Relaxed point defects in CdMg15O16 (Cmmm)

Each is one defect in a periodic cell, named by the atoms that it adds and removes. Nearby atoms may have rearranged, and its site needn't be the most stable one. Unless it was free, the lattice is the bulk crystal's, which may come from another functional.

O in place of one Cd atom (Cd3Mg60O65, charge +1, atomic moments summing to 0.9 μB), loosely relaxed in r2SCAN:
128
Lattice="0 0 -11.9852 8.4937 6.0104 -5.9926 8.4937 -6.0104 -5.9926" pbc="T T T"
O 14.75 -0.025 -20.995
O 12.726 -1.514 -19.481
Mg 14.82 -1.529 -19.488
Mg 10.639 1.49 -19.48
O 12.723 1.51 -19.478
Mg 10.583 -4.497 -19.439
O 10.638 -2.994 -17.977
Mg 12.732 -3.007 -17.978
O 10.609 0.009 -17.978
Mg 12.71 -0.009 -17.978
O 14.75 -0.008 -17.98
O 10.618 3.005 -17.977
O 8.507 5.366 -17.978
O 8.494 4.486 -16.807
Mg 10.582 -4.496 -16.514
O 8.495 -4.321 -16.463
O 8.493 -1.465 -16.48
Mg 10.615 -1.513 -16.481
O 12.725 -1.514 -16.475
Mg 14.819 -1.528 -16.47
O 8.493 1.503 -16.461
Mg 10.639 1.49 -16.476
O 12.722 1.511 -16.478
Cd 8.493 -5.967 -15.027
Mg 4.272 -3.014 -14.992
O 6.355 -2.995 -14.981
O 10.633 -2.996 -14.982
Mg 12.716 -3.012 -14.99
Mg 8.494 -2.947 -14.992
Mg 4.288 0.004 -14.982
O 6.379 0.006 -14.981
Mg 8.495 -0.028 -14.978
O 10.611 0.007 -14.982
Mg 12.701 0.005 -14.983
O 14.749 -0.024 -14.965
O 6.405 3.018 -15.023
O 10.583 3.017 -15.018
Mg 8.493 2.84 -14.888
Mg 6.339 -4.473 -13.491
Mg 10.648 -4.473 -13.489
O 8.495 -4.318 -13.477
Mg 2.258 -1.503 -13.459
O 4.286 -1.515 -13.481
Mg 6.376 -1.508 -13.484
O 8.492 -1.474 -13.484
Mg 10.608 -1.509 -13.486
O 12.696 -1.516 -13.483
Mg 14.727 -1.497 -13.455
O 8.493 1.448 -13.465
O 4.271 1.508 -13.482
Mg 6.363 1.487 -13.476
Mg 10.623 1.485 -13.474
O 12.712 1.51 -13.484
O 8.493 4.319 -13.54
Mg 4.278 -3.019 -11.985
O 6.359 -3 -11.985
O 10.629 -2.999 -11.985
Mg 12.711 -3.018 -11.985
Mg 8.494 -2.944 -11.985
O 2.294 -0.013 -11.982
Mg 4.336 0.009 -11.985
O 6.387 0 -11.985
Mg 8.496 -0.018 -11.985
O 10.606 -0.004 -11.984
Mg 12.66 0.011 -11.986
O 14.69 -0.011 -11.987
Mg 8.494 2.939 -11.985
O 6.371 2.996 -11.985
O 10.617 2.996 -11.985
Cd 8.493 6.003 -11.985
Mg 6.339 -4.473 -10.48
Mg 10.648 -4.472 -10.48
O 8.494 -4.319 -10.493
Mg 2.258 -1.503 -10.508
O 4.287 -1.515 -10.488
Mg 6.376 -1.509 -10.486
O 8.492 -1.473 -10.486
Mg 10.608 -1.51 -10.484
O 12.696 -1.516 -10.488
Mg 14.728 -1.497 -10.517
O 8.493 1.448 -10.505
O 4.272 1.509 -10.487
Mg 6.363 1.487 -10.495
Mg 10.625 1.486 -10.496
O 12.713 1.509 -10.488
O 8.492 4.319 -10.43
Mg 8.494 2.839 -9.082
Mg 4.273 -3.013 -8.979
O 6.355 -2.995 -8.989
O 10.633 -2.997 -8.987
Mg 12.717 -3.012 -8.98
Mg 8.494 -2.947 -8.979
O 2.239 -0.022 -9.007
Mg 4.288 0.004 -8.986
O 6.378 0.007 -8.989
Mg 8.495 -0.028 -8.991
O 10.611 0.007 -8.989
Mg 12.702 0.005 -8.988
O 10.582 3.017 -8.951
Cd 8.492 -5.967 -8.943
O 6.404 3.019 -8.95
Mg 6.404 -4.501 -7.453
O 8.495 -4.321 -7.506
Mg 2.167 -1.528 -7.5
O 4.261 -1.514 -7.496
Mg 6.371 -1.514 -7.488
O 8.494 -1.466 -7.49
Mg 10.616 -1.513 -7.489
O 4.265 1.51 -7.492
Mg 6.349 1.49 -7.494
O 8.495 1.503 -7.509
O 8.496 4.487 -7.163
Mg 4.256 -3.008 -5.992
O 6.351 -2.995 -5.993
Mg 8.494 -3.027 -5.992
Mg 8.493 -0.055 -5.992
O 2.238 -0.007 -5.99
Mg 4.278 -0.01 -5.992
O 6.378 0.008 -5.992
Mg 8.493 2.784 -5.993
O 6.37 3.004 -5.993
Mg 6.404 -4.501 -4.533
Mg 2.167 -1.529 -4.483
O 4.26 -1.514 -4.488
Mg 6.371 -1.514 -4.496
O 4.263 1.51 -4.491
Mg 6.348 1.49 -4.491
O 2.239 -0.023 -2.974

Mg in place of one O atom (Cd4Mg61O63, charge +2), loosely relaxed in r2SCAN:
128
Lattice="0 0 -11.9852 8.4937 6.0104 -5.9926 8.4937 -6.0104 -5.9926" pbc="T T T"
O 14.678 -0.071 -20.955
O 12.726 -1.527 -19.47
O 12.721 1.5 -19.488
Mg 14.82 1.509 -19.461
Mg 10.639 4.479 -19.459
O 10.679 -3.024 -17.985
O 10.599 -0.039 -17.977
Mg 12.717 -0.005 -17.967
O 14.745 0.005 -17.986
O 10.641 2.975 -17.979
Mg 12.74 2.997 -17.976
Cd 8.499 -5.864 -17.835
Mg 7.618 -3.464 -16.48
O 8.513 -1.737 -16.478
Mg 10.689 -1.516 -16.483
O 12.74 -1.522 -16.483
O 8.499 1.408 -16.482
Mg 6.376 1.492 -16.482
Mg 10.625 1.49 -16.482
O 12.724 1.498 -16.483
Mg 14.826 1.523 -16.484
O 8.492 4.274 -16.482
Mg 10.656 4.449 -16.482
Cd 8.498 -5.864 -15.132
O 6.397 -3.075 -15.05
O 10.685 -3.025 -14.979
Mg 4.279 -0.005 -14.974
O 6.4 -0.038 -14.989
O 10.601 -0.039 -14.986
Mg 12.718 -0.005 -14.999
O 14.746 0.004 -14.984
Mg 4.262 2.983 -14.99
O 6.357 2.956 -14.985
Mg 8.503 2.954 -14.98
O 10.641 2.975 -14.985
Mg 12.74 2.997 -14.988
Mg 8.503 0.052 -14.939
Mg 8.791 -2.794 -14.616
O 8.518 -4.298 -13.462
O 4.288 -1.53 -13.5
Mg 6.363 -1.484 -13.453
O 12.728 -1.527 -13.495
Mg 2.224 1.485 -13.516
O 4.287 1.495 -13.492
Mg 6.375 1.5 -13.479
O 8.496 1.492 -13.482
Mg 10.613 1.516 -13.486
O 12.721 1.5 -13.477
Mg 14.82 1.507 -13.506
O 8.492 4.381 -13.544
Mg 6.355 4.47 -13.496
Mg 10.638 4.48 -13.505
Mg 10.701 -1.451 -13.429
O 8.512 -1.399 -13.415
Mg 12.628 -0.063 -12.054
O 6.366 -2.995 -12.002
O 10.641 -2.991 -11.996
O 14.679 -0.07 -12.013
O 2.279 -0.011 -11.994
Mg 4.319 -0.021 -11.991
O 6.386 0.001 -11.987
Mg 8.495 0.027 -11.964
O 10.604 -0.001 -11.991
Mg 4.296 3 -11.999
O 6.371 3 -11.998
Mg 8.491 2.966 -12.003
O 10.612 3.006 -11.999
Mg 12.684 3 -12
Cd 8.5 6.001 -12
Mg 8.493 -2.932 -11.919
O 8.501 -4.324 -10.49
O 4.278 -1.52 -10.489
Mg 6.366 -1.492 -10.489
O 8.497 -1.465 -10.489
Mg 10.622 -1.502 -10.489
O 12.721 -1.516 -10.49
Mg 14.382 1.096 -10.492
Mg 2.333 1.471 -10.489
O 4.319 1.507 -10.49
Mg 6.39 1.507 -10.49
O 8.494 1.478 -10.489
Mg 10.569 1.505 -10.49
O 12.575 1.492 -10.49
O 8.494 4.319 -10.49
Mg 6.347 4.478 -10.491
Mg 10.643 4.476 -10.49
Mg 8.492 -2.933 -9.062
O 6.365 -2.995 -8.978
O 10.64 -2.992 -8.983
O 2.279 -0.009 -8.983
Mg 4.319 -0.021 -8.988
O 6.386 0.002 -8.992
Mg 8.495 0.026 -9.014
O 10.603 -0.001 -8.988
Mg 4.298 3 -8.981
O 6.374 3.001 -8.983
Mg 8.494 2.965 -8.977
O 10.615 3.005 -8.981
Mg 12.687 3.001 -8.98
Cd 8.501 6 -8.981
Mg 12.627 -0.062 -8.927
O 8.51 -1.4 -7.563
O 8.517 -4.299 -7.52
O 4.289 -1.531 -7.479
Mg 6.363 -1.484 -7.528
Mg 10.698 -1.452 -7.549
Mg 2.225 1.485 -7.462
O 4.288 1.494 -7.487
Mg 6.376 1.501 -7.5
O 8.497 1.492 -7.496
Mg 10.614 1.515 -7.493
Mg 6.356 4.469 -7.485
O 8.493 4.382 -7.436
Mg 8.781 -2.796 -6.361
O 2.258 -0.002 -5.991
Mg 4.279 -0.005 -6.005
O 6.399 -0.038 -5.991
Mg 8.502 0.052 -6.04
Mg 4.264 2.982 -5.99
O 6.358 2.956 -5.995
Mg 8.504 2.954 -6
O 6.402 -3.077 -5.931
O 4.26 -1.532 -4.497
Mg 6.258 -1.395 -4.498
Mg 2.171 1.523 -4.497
O 4.277 1.489 -4.497
Mg 6.358 4.37 -4.497
O 2.258 -0.002 -3

Mg in place of one O atom (Cd4Mg61O63, charge +4), relaxed in r2SCAN:
128
Lattice="0 0 -11.9852 8.4937 6.0104 -5.9926 8.4937 -6.0104 -5.9926" pbc="T T T"
O 14.8 0.004 -20.983
Mg 14.853 -1.485 -19.509
O 12.727 -1.443 -19.522
O 12.725 1.49 -19.493
Mg 14.831 1.509 -19.494
Mg 12.733 -2.816 -18.144
O 10.666 -2.963 -17.972
O 10.598 -0.005 -17.99
Mg 12.708 0.025 -17.999
O 14.755 -0.012 -17.986
Mg 8.501 2.931 -17.976
Mg 12.732 2.917 -18.008
O 10.617 2.97 -18.016
O 8.496 -4.319 -16.48
Mg 10.448 -4.331 -16.48
O 12.719 -1.597 -16.481
Mg 6.374 -1.535 -16.48
O 8.477 -1.465 -16.48
Mg 10.615 -1.456 -16.48
Mg 14.816 -1.517 -16.481
O 12.714 1.431 -16.481
Mg 6.384 1.545 -16.479
O 8.477 1.471 -16.48
Mg 10.614 1.459 -16.48
Mg 14.816 1.508 -16.48
Mg 10.673 4.332 -16.479
O 8.6 4.356 -16.48
O 6.371 -3.018 -15.001
O 10.668 -2.964 -14.988
Mg 8.463 -2.913 -14.974
Mg 8.469 0.007 -14.976
O 10.599 -0.005 -14.97
Mg 12.708 0.024 -14.963
O 14.755 -0.014 -14.979
Mg 8.501 2.931 -14.983
Mg 12.733 2.916 -14.951
O 6.384 3.031 -14.995
O 6.314 0.002 -14.946
O 10.617 2.97 -14.944
Mg 12.734 -2.816 -14.817
O 4.24 -1.637 -13.624
Mg 6.357 -1.597 -13.551
O 4.248 1.673 -13.601
O 8.551 -4.314 -13.506
Mg 10.605 -1.451 -13.458
Mg 14.853 -1.485 -13.453
O 8.438 -1.446 -13.461
Mg 10.624 1.465 -13.47
O 12.726 1.488 -13.468
Mg 14.831 1.508 -13.467
Mg 6.356 1.581 -13.52
O 8.536 4.318 -13.486
Mg 10.64 -4.365 -13.436
O 12.727 -1.443 -13.439
O 8.435 1.451 -13.446
Mg 10.631 4.335 -13.383
Mg 4.226 -0.005 -12.771
Cd 8.503 -6 -11.972
O 6.353 -3.001 -12.013
Mg 8.47 -2.925 -11.981
O 10.607 -2.94 -11.968
Cd 0.083 -0.004 -12.005
Mg 8.565 -0.004 -11.984
O 10.608 0.001 -11.974
Mg 12.729 0.012 -11.974
O 14.801 0.005 -11.982
Mg 8.509 2.935 -11.99
O 10.612 2.942 -11.953
O 6.298 2.985 -11.967
Mg 12.746 -2.93 -11.929
Mg 12.747 2.936 -11.945
O 5.911 0.126 -11.828
O 2.587 0.189 -11.799
Mg 10.625 -4.414 -10.488
O 8.501 -4.298 -10.488
O 4.226 -1.807 -10.486
Mg 6.311 -1.6 -10.487
Mg 10.626 -1.474 -10.488
O 12.737 -1.481 -10.488
Mg 14.856 -1.496 -10.488
O 8.391 -1.417 -10.487
Mg 4.225 0.032 -10.489
O 8.481 1.44 -10.487
Mg 10.631 1.475 -10.488
O 12.737 1.488 -10.488
Mg 6.536 1.581 -10.487
O 8.489 4.296 -10.487
Mg 10.634 4.423 -10.488
O 2.586 0.187 -9.17
O 5.917 0.122 -9.145
Cd 8.503 -6 -9.003
O 6.354 -3.002 -8.961
Mg 8.47 -2.924 -8.994
O 10.606 -2.939 -9.008
Mg 12.745 -2.93 -9.047
Cd 0.082 -0.004 -8.97
Mg 8.563 -0.004 -8.991
O 10.607 0.001 -9.001
Mg 12.728 0.012 -9.002
Mg 8.509 2.934 -8.985
O 10.612 2.941 -9.022
Mg 12.747 2.937 -9.03
O 6.299 2.983 -9.007
Mg 4.23 -0.008 -8.206
Mg 10.631 4.334 -7.592
Mg 10.639 -4.362 -7.54
O 8.551 -4.313 -7.469
Mg 10.604 -1.45 -7.518
O 8.437 -1.445 -7.514
O 8.436 1.452 -7.527
Mg 10.623 1.464 -7.505
Mg 6.358 1.579 -7.454
O 8.535 4.318 -7.489
Mg 6.358 -1.596 -7.423
O 4.251 1.671 -7.376
O 4.24 -1.637 -7.349
O 6.371 -3.018 -5.974
Mg 8.463 -2.912 -6.001
O 2.271 -0.003 -6.049
O 6.315 0.002 -6.027
Mg 8.469 0.007 -5.997
O 6.385 3.031 -5.98
Mg 4.275 -0.002 -5.786
Mg 6.362 -4.502 -4.496
O 4.253 -1.535 -4.495
O 4.254 1.541 -4.495
Mg 4.274 -0.002 -3.205
O 2.272 -0.003 -2.934

Mg in place of one O atom (Cd4Mg61O63, charge -2), loosely relaxed in r2SCAN:
128
Lattice="0 0 -11.9852 8.4937 6.0104 -5.9926 8.4937 -6.0104 -5.9926" pbc="T T T"
O 14.471 -0.214 -20.887
Mg 10.681 -1.47 -19.513
Mg 10.614 1.524 -19.463
O 12.702 1.515 -19.477
O 12.696 -1.538 -19.444
Mg 10.623 4.489 -19.447
O 10.772 -2.922 -18.075
Mg 8.497 0.005 -17.978
O 10.613 -0.002 -17.977
Mg 12.723 -0.001 -17.974
O 14.74 0.002 -17.966
Mg 8.513 2.955 -17.984
O 10.655 2.967 -17.985
Cd 8.422 -5.737 -17.823
Mg 10.649 -4.469 -16.479
Mg 7.619 -3.56 -16.476
O 8.447 -1.505 -16.473
Mg 10.653 -1.524 -16.481
O 12.749 -1.503 -16.483
Mg 14.842 -1.51 -16.485
O 8.5 1.422 -16.481
Mg 6.376 1.493 -16.482
Mg 10.627 1.504 -16.481
O 12.727 1.507 -16.482
O 8.557 4.208 -16.484
Mg 6.423 4.38 -16.48
Mg 10.61 4.501 -16.481
Cd 8.419 -5.739 -15.129
O 6.344 -2.947 -15.009
Mg 4.276 -0.004 -14.975
O 6.372 -0.002 -14.978
Mg 8.497 0.008 -14.981
O 10.615 0 -14.983
Mg 12.724 -0.001 -14.991
O 14.741 0.003 -15.005
O 6.358 2.933 -14.984
Mg 8.514 2.954 -14.981
O 10.656 2.968 -14.978
O 10.777 -2.918 -14.891
Mg 8.832 -2.883 -14.645
Mg 6.378 -4.513 -13.544
O 4.282 -1.523 -13.498
Mg 6.368 -1.509 -13.485
O 12.703 -1.536 -13.517
Mg 2.195 1.491 -13.51
O 4.292 1.495 -13.498
Mg 6.37 1.495 -13.492
O 8.495 1.466 -13.484
Mg 10.616 1.524 -13.498
O 12.704 1.515 -13.487
O 8.504 4.282 -13.489
Mg 6.352 4.464 -13.499
Mg 10.623 4.489 -13.517
Mg 10.687 -1.466 -13.445
O 8.52 -1.396 -13.429
O 8.608 -4.187 -13.248
O 14.487 -0.198 -12.087
Mg 12.583 -0.074 -12.064
Mg 4.249 -3.008 -11.989
O 6.347 -2.971 -11.984
O 10.673 -2.956 -11.954
O 2.301 -0.051 -12.018
Mg 4.283 -0.01 -11.987
O 6.374 0.005 -11.985
Mg 8.486 0.034 -11.983
O 10.582 0.009 -11.989
Mg 4.277 3.009 -11.998
O 6.36 2.987 -11.986
Mg 8.493 2.958 -11.994
O 10.627 2.994 -11.985
Mg 12.735 2.997 -11.987
Mg 8.495 -2.885 -11.885
Mg 6.352 -4.481 -10.492
Mg 10.647 -4.472 -10.492
O 8.493 -4.317 -10.491
O 4.28 -1.516 -10.489
Mg 6.337 -1.491 -10.488
Mg 10.632 -1.509 -10.489
O 12.665 -1.54 -10.492
O 8.488 -1.426 -10.488
Mg 14.417 0.879 -10.485
O 4.285 1.518 -10.489
Mg 6.364 1.508 -10.49
O 8.488 1.482 -10.489
Mg 10.587 1.515 -10.49
O 12.599 1.483 -10.489
O 8.495 4.327 -10.492
Mg 8.494 -2.891 -9.09
Mg 4.25 -3.007 -8.989
O 6.347 -2.971 -8.994
O 10.667 -2.961 -9.021
O 2.302 -0.048 -8.962
Mg 4.284 -0.01 -8.991
O 6.376 0.006 -8.993
Mg 8.487 0.031 -8.994
O 10.58 0.008 -8.986
Mg 4.281 3.01 -8.982
O 6.363 2.987 -8.993
Mg 8.493 2.959 -8.985
O 10.625 2.993 -8.993
Mg 12.733 2.998 -8.991
Mg 12.576 -0.075 -8.913
Cd 8.497 6.004 -8.932
O 8.589 -4.205 -7.728
O 4.284 -1.522 -7.479
Mg 6.369 -1.509 -7.492
O 8.52 -1.403 -7.544
Mg 2.194 1.496 -7.471
O 4.294 1.495 -7.48
Mg 6.371 1.495 -7.485
O 8.494 1.466 -7.494
O 8.502 4.292 -7.489
Mg 6.355 4.466 -7.481
Mg 6.378 -4.514 -7.44
Mg 8.825 -2.899 -6.334
Cd 0.002 -0.002 -6.072
O 6.348 -2.95 -5.967
O 2.265 -0.006 -5.974
Mg 4.276 -0.004 -6.003
O 6.374 -0.003 -5.999
O 6.359 2.935 -5.995
Mg 4.258 3.003 -5.984
Mg 2.154 -1.52 -4.498
O 4.256 -1.513 -4.497
Mg 6.3 -1.408 -4.495
O 4.279 1.49 -4.496
O 2.266 -0.007 -3.016
Mg 4.257 3.003 -3.008

Mg in place of one O atom (Cd4Mg61O63, charge +3, atomic moments summing to 0.6 μB), loosely relaxed in r2SCAN:
128
Lattice="0 0 -11.9852 8.4937 6.0104 -5.9926 8.4937 -6.0104 -5.9926" pbc="T T T"
O 14.716 -0.045 -20.986
O 12.731 -1.519 -19.476
O 12.724 1.5 -19.495
Mg 14.816 1.516 -19.46
Mg 10.647 4.47 -19.472
O 10.672 -3.035 -17.968
O 10.595 -0.041 -17.978
Mg 12.719 0 -17.968
O 14.752 0.008 -17.995
O 10.637 2.981 -17.978
Mg 12.743 2.996 -17.979
Cd 8.502 -5.979 -17.925
Mg 7.636 -3.492 -16.475
O 8.525 -1.784 -16.479
Mg 10.698 -1.511 -16.483
O 12.744 -1.518 -16.483
O 8.499 1.42 -16.482
Mg 10.629 1.488 -16.483
O 12.727 1.501 -16.483
Mg 14.825 1.528 -16.484
O 8.487 4.307 -16.482
Mg 10.679 4.441 -16.482
O 6.407 -3.108 -15.07
Cd 8.502 -5.979 -15.041
O 10.678 -3.035 -14.995
Mg 4.279 -0.002 -14.976
O 6.404 -0.044 -14.991
O 10.597 -0.041 -14.986
Mg 12.72 0 -14.999
O 14.752 0.007 -14.976
Mg 8.501 2.942 -14.975
Mg 4.259 2.982 -14.988
O 6.359 2.965 -14.988
O 10.637 2.981 -14.986
Mg 12.743 2.996 -14.986
Mg 8.502 0.064 -14.93
Mg 8.796 -2.756 -14.611
O 8.516 -4.309 -13.524
O 4.285 -1.528 -13.499
O 12.732 -1.519 -13.489
Mg 2.226 1.494 -13.512
O 4.285 1.495 -13.487
Mg 6.375 1.502 -13.477
O 8.495 1.492 -13.483
Mg 10.611 1.516 -13.481
O 12.724 1.5 -13.47
Mg 14.816 1.514 -13.507
O 8.491 4.363 -13.527
Mg 6.346 4.463 -13.486
Mg 10.647 4.47 -13.492
Mg 6.362 -1.473 -13.444
O 8.507 -1.389 -13.407
Mg 10.703 -1.442 -13.422
O 6.371 -2.994 -12.008
O 10.632 -2.991 -12.003
Mg 12.623 -0.057 -12.049
O 2.254 0.005 -11.97
Mg 4.324 -0.019 -11.991
O 6.385 0.004 -11.988
Mg 8.493 0.029 -11.96
O 10.601 0.001 -11.991
O 14.716 -0.046 -11.985
Mg 4.303 3.004 -11.999
O 6.371 3.002 -11.997
Mg 8.489 2.957 -11.996
O 10.609 3.007 -11.998
Mg 12.672 3.003 -11.999
Mg 8.491 -2.927 -11.922
O 8.501 -4.319 -10.49
O 4.276 -1.518 -10.489
Mg 6.368 -1.486 -10.489
O 8.495 -1.464 -10.489
Mg 10.615 -1.497 -10.489
O 12.721 -1.509 -10.491
Mg 14.343 1.143 -10.494
Mg 2.38 1.479 -10.489
O 4.336 1.507 -10.49
Mg 6.396 1.507 -10.49
O 8.493 1.476 -10.49
Mg 10.559 1.504 -10.49
O 12.55 1.495 -10.49
O 8.493 4.319 -10.49
Mg 6.351 4.477 -10.491
Mg 10.639 4.477 -10.489
Mg 8.491 -2.928 -9.057
O 6.37 -2.994 -8.972
O 10.632 -2.992 -8.977
O 2.255 0.006 -9.005
Mg 4.324 -0.019 -8.988
O 6.385 0.004 -8.991
Mg 8.493 0.03 -9.018
O 10.601 0 -8.988
Mg 4.304 3.004 -8.981
O 6.372 3.002 -8.983
Mg 8.491 2.956 -8.985
O 10.61 3.006 -8.982
Mg 12.673 3.004 -8.98
Mg 12.623 -0.057 -8.932
O 8.505 -1.391 -7.571
Mg 10.701 -1.445 -7.556
O 8.514 -4.311 -7.459
O 4.286 -1.529 -7.479
Mg 6.362 -1.473 -7.536
Mg 2.228 1.493 -7.467
O 4.286 1.494 -7.491
Mg 6.376 1.503 -7.503
O 8.496 1.493 -7.496
Mg 10.612 1.516 -7.498
O 8.492 4.362 -7.453
Mg 6.348 4.462 -7.495
Mg 8.785 -2.76 -6.365
Cd 0.007 -0.003 -5.995
O 2.251 0.001 -6
Mg 4.279 -0.003 -6.003
O 6.404 -0.046 -5.989
Mg 8.501 0.065 -6.049
Mg 8.502 2.942 -6.004
Mg 4.26 2.982 -5.992
O 6.36 2.965 -5.992
O 6.415 -3.114 -5.907
O 4.259 -1.534 -4.498
Mg 6.26 -1.406 -4.497
Mg 2.172 1.526 -4.497
O 4.275 1.493 -4.497
Mg 6.373 1.49 -4.497
Mg 6.333 4.375 -4.498
Cd 0.007 -0.004 -3.001
O 2.251 0.001 -2.991

Mg in place of one O atom (Cd4Mg61O63, charge +1, atomic moments summing to 0.6 μB), loosely relaxed in r2SCAN:
128
Lattice="0 0 -11.9852 8.4937 6.0104 -5.9926 8.4937 -6.0104 -5.9926" pbc="T T T"
O 14.665 -0.079 -20.962
Mg 10.693 -1.46 -19.528
O 12.726 -1.526 -19.468
O 12.72 1.5 -19.487
Mg 14.838 1.515 -19.468
Mg 10.635 4.484 -19.454
O 10.681 -3.018 -17.988
O 10.602 -0.036 -17.978
Mg 12.716 -0.003 -17.969
O 14.739 0.002 -17.984
Mg 8.505 2.965 -17.979
O 10.641 2.974 -17.978
Mg 12.74 2.999 -17.977
Cd 8.476 -5.796 -17.846
Mg 7.651 -3.498 -16.471
O 8.51 -1.725 -16.492
Mg 10.676 -1.525 -16.481
O 12.739 -1.519 -16.486
O 8.501 1.41 -16.482
Mg 6.379 1.492 -16.482
Mg 10.626 1.49 -16.483
O 12.724 1.499 -16.483
O 8.495 4.291 -16.479
Mg 10.643 4.466 -16.481
Cd 8.513 -5.788 -15.117
O 6.361 -3.063 -15.058
O 10.717 -3.001 -14.951
Mg 4.281 -0.006 -14.975
O 6.398 -0.035 -14.991
Mg 8.503 0.027 -14.951
O 10.602 -0.034 -14.988
Mg 12.717 -0.004 -14.998
O 14.741 0.004 -14.992
Mg 4.264 2.987 -14.991
O 6.358 2.958 -14.987
Mg 8.504 2.964 -14.984
O 10.641 2.972 -14.987
Mg 12.74 2.999 -14.988
Mg 8.802 -2.871 -14.589
O 4.286 -1.529 -13.501
Mg 6.364 -1.495 -13.466
O 12.721 -1.531 -13.501
Mg 2.211 1.485 -13.52
O 4.288 1.497 -13.493
Mg 6.376 1.501 -13.485
O 8.496 1.484 -13.489
Mg 10.613 1.515 -13.491
O 12.717 1.503 -13.481
Mg 14.837 1.51 -13.496
O 8.492 4.372 -13.538
Mg 6.36 4.478 -13.503
Mg 10.638 4.481 -13.508
Mg 10.697 -1.461 -13.437
O 8.514 -1.412 -13.427
O 8.52 -4.283 -13.322
Mg 12.62 -0.068 -12.058
O 6.353 -2.982 -11.995
O 10.657 -2.982 -11.981
O 14.622 -0.111 -12.031
O 2.29 -0.021 -11.996
Mg 4.312 -0.02 -11.991
O 6.384 0.002 -11.991
Mg 8.494 0.023 -11.975
O 10.6 -0.001 -11.994
Mg 4.287 3 -11.997
O 6.368 2.999 -11.997
Mg 8.49 2.963 -12.009
O 10.613 3.002 -11.998
Mg 12.693 3.001 -11.999
Cd 8.501 5.993 -11.992
Mg 8.494 -2.921 -11.897
Mg 6.339 -4.482 -10.491
O 8.501 -4.323 -10.487
O 4.279 -1.521 -10.49
Mg 6.357 -1.49 -10.491
O 8.498 -1.453 -10.491
Mg 10.632 -1.502 -10.488
O 12.715 -1.521 -10.487
Mg 14.402 1.087 -10.521
Mg 2.295 1.469 -10.472
O 4.309 1.508 -10.489
Mg 6.384 1.507 -10.491
O 8.494 1.475 -10.491
Mg 10.575 1.504 -10.49
O 12.583 1.487 -10.493
O 8.494 4.309 -10.489
Mg 6.344 4.482 -10.492
Mg 10.649 4.478 -10.488
Mg 8.496 -2.919 -9.081
O 6.355 -2.984 -8.984
O 10.659 -2.979 -8.995
O 2.309 -0.033 -8.969
Mg 4.318 -0.023 -8.984
O 6.384 0.003 -8.991
Mg 8.494 0.025 -9.008
O 10.603 0 -8.987
Mg 4.293 3.001 -8.979
O 6.37 2.997 -8.986
Mg 8.492 2.962 -8.972
O 10.616 3.001 -8.982
Mg 12.698 2.999 -8.984
Cd 8.5 5.996 -8.98
Mg 12.633 -0.061 -8.93
O 8.544 -4.271 -7.647
O 8.513 -1.404 -7.559
O 4.29 -1.532 -7.476
Mg 6.362 -1.491 -7.518
Mg 2.222 1.481 -7.45
O 4.295 1.493 -7.481
Mg 6.379 1.5 -7.494
O 8.498 1.485 -7.492
Mg 10.615 1.514 -7.491
Mg 6.352 4.47 -7.484
O 8.493 4.367 -7.444
Mg 8.762 -2.851 -6.382
O 2.265 -0.008 -5.983
Mg 4.283 -0.007 -6.001
O 6.398 -0.033 -5.989
Mg 8.502 0.032 -6.03
Mg 4.266 2.986 -5.987
O 6.361 2.953 -5.992
O 6.374 -3.044 -5.93
O 4.257 -1.527 -4.497
Mg 6.268 -1.412 -4.499
Mg 2.167 1.526 -4.494
O 4.282 1.489 -4.495
Mg 6.369 4.387 -4.501
O 2.264 -0.008 -3.004
